Relaxed surfaces of GaIn4N5 (P21)

Miller indices refer to the conventional cell with roughly a = 6.0 Å, b = 5.6 Å, c = 9.2 Å, beta = 109.1°. A slab's termination, or an adsorbate's site, needn't be the most stable one. Unless it was free, the lattice is the bulk crystal's, which may come from another functional.

A (001) slab (4 Ga, 16 In and 20 N atoms), relaxed in r2SCAN with the first 16 atoms held:
40
Lattice="5.607 0 0 0 6.0123 0 0 0 30.1748" pbc="T T F"
In 0.006 1.999 12.509
N 3.443 1.955 12.649
N 0.648 4.047 12.551
In 2.809 4.03 12.571
N 0.846 1.046 14.246
Ga 2.801 1.032 14.253
In 0.005 5.08 14.322
N 3.442 5.19 14.282
N 3.441 1.969 15.852
In 0.007 2.001 15.985
In 2.811 4.036 16.004
N 0.638 4.068 16.137
N 0.639 0.847 17.707
In 2.809 0.958 17.667
N 3.649 4.991 17.743
Ga 5.605 5.006 17.736
N 3.436 4.935 7.159
N 0.647 1.056 7.448
In 2.699 0.844 7.492
In 5.474 5.131 7.467
In 2.802 3.933 8.947
Ga 0.005 1.985 9.009
N 3.655 1.972 9.043
N 0.64 3.836 9.005
N 0.633 1.071 10.66
In 0.002 5.003 10.745
In 2.806 1.014 10.806
N 3.445 4.974 10.753
N 0.631 4.087 19.344
In 5.602 2.007 19.415
In 2.8 4.016 19.445
N 3.438 1.964 19.459
N 0.643 1.054 21.248
In 0.011 5.036 21.233
In 2.794 0.995 21.315
N 3.456 4.962 21.313
Ga 2.668 3.804 22.616
In 5.49 2.261 22.848
N 0.877 4.071 22.919
N 3.44 2.157 22.985

A (001) slab (4 Ga, 16 In and 20 N atoms), relaxed in r2SCAN:
40
Lattice="5.607 0 0 0 6.0123 0 0 0 29.9927" pbc="T T F"
N 0.646 1.076 7.121
N 3.457 4.948 7.307
In 2.689 0.878 7.385
In 5.509 5.158 7.364
In 0.018 2.071 8.912
N 3.458 2.176 8.919
N 0.865 4.04 8.91
Ga 2.822 4.028 8.88
N 3.45 4.959 10.521
In 2.823 1.019 10.671
In 0.018 4.999 10.667
N 0.645 1.062 10.776
In 2.822 3.954 12.33
Ga 0.012 1.986 12.384
N 3.662 1.974 12.403
N 0.653 3.84 12.374
N 0.652 1.065 13.996
In 2.822 1.02 14.143
In 0.017 5.003 14.081
N 3.464 4.985 14.102
In 0.018 1.999 15.85
N 0.661 4.046 15.89
In 2.82 4.028 15.911
N 3.456 1.954 15.997
N 0.858 1.045 17.59
Ga 2.816 1.032 17.608
N 3.456 5.191 17.619
In 0.018 5.077 17.663
N 3.448 1.956 19.217
In 0.019 2 19.322
In 2.822 4.032 19.326
N 0.647 4.072 19.472
N 0.654 0.843 21.074
In 2.821 0.948 21.08
Ga 0.018 5.003 21.113
N 3.669 4.991 21.083
In 5.493 2.141 22.608
In 2.705 3.873 22.629
N 0.653 4.083 22.686
N 3.449 1.942 22.872
